Crystal record: Y2VPt3 (R-3m)

Y2VPt3 was built from Y2VIr3 (R-3m; itself a constructed crystal) by replacing Ir by Pt.

The DFT code relaxed the cell in r2SCAN, with the DFT code's soft PAW datasets, plane waves to 500 eV, Gaussian smearing of 0.1 eV. A copy was also relaxed with the hybrid HSE06, PBEsol and the machine-learned potential PET-OMat-S.

Computing times, on virtual CPUs of a shared AMD EPYC server
Method | k-points | One run
r2SCAN | 9×9×9 | 1.7 min on 1 CPU
PBEsol | 9×9×9 | 70 s on 1 CPU
r2SCAN (second run) | 9×9×9 | 79 s on 1 CPU
HSE06 | 7×7×7 | 65 s on 8 CPUs
HSE12s | 7×7×7 | 61 s on 8 CPUs
PET-OMat-S | n/a | under 1 s on 1 CPU
PBEsol+DMFT (w2dynamics) | 8×8×8 | not given
One run is the wall time to compute the 6-atom cell from scratch, at fixed geometry with those k-points, plus any analysis of its bands, orbitals and charges, which differs between methods. DMFT's k-points and times are for primitive cells, which can have fewer atoms, and one run covers its bands and all the iterations of its loop.

r2SCAN tends to overstate a metal's moments. HSE06 tends to make a metal's bands too wide and its moments too large, so a GGA is often nearer to measurement. The density of states is a broadened average over interpolated bands, and can be 20% or more from the value at the Fermi level itself. The spins were started parallel, and another order may lie lower.

The crystal is trigonal (R-3m). Its primitive cell in fractional coordinates:
a, b, c = 5.303, 5.303, 5.303 Å; α, β, γ = 62.83°, 62.83°, 62.83°
V 0 0 0
Y 0.3738 0.3738 0.3738
Y 0.6262 0.6262 0.6262
Pt 0 0 0.5
Pt 0.5 0 0
Pt 0 0.5 0

At 0 K, PBEsol finds no imaginary vibration at the zone centre.

Formation energy (eV/atom): r2SCAN gives −1.005, HSE06 gives −1.126, PBEsol gives −0.908, PET-OMat-S gives −0.940
Spin moment per atom (μB): r2SCAN gives 0.42, HSE06 gives 0.50, PBEsol gives 0.11
Volume per atom (Å³): r2SCAN gives 18.68, HSE06 gives 18.78, PBEsol gives 18.00, PET-OMat-S gives 18.62
Bulk modulus (GPa): PBEsol gives 164, PET-OMat-S gives 145
Density of states at E_F (states/eV per atom): r2SCAN gives 0.75, HSE06 gives 0.38, PBEsol gives 0.99
Shear modulus (GPa): PBEsol gives 72, PET-OMat-S gives 69
Debye temperature from elasticity (K): PBEsol gives 305, PET-OMat-S gives 299

It has no band gap in r2SCAN, and the states at the Fermi level are mainly V d and Y d. It has none in HSE06 or HSE12s either. Dynamical mean-field theory (PBEsol+DMFT in w2dynamics; U = 4.9 eV and J = 0.64 eV on V d) describes the paramagnet at 600 K. Such results depend on U and J. The paramagnet is a metal whose quasiparticles are damped, so its mass enhancement is rough. It has a mass enhancement of 1.9 and unscreened d moments of up to 1.6 μB.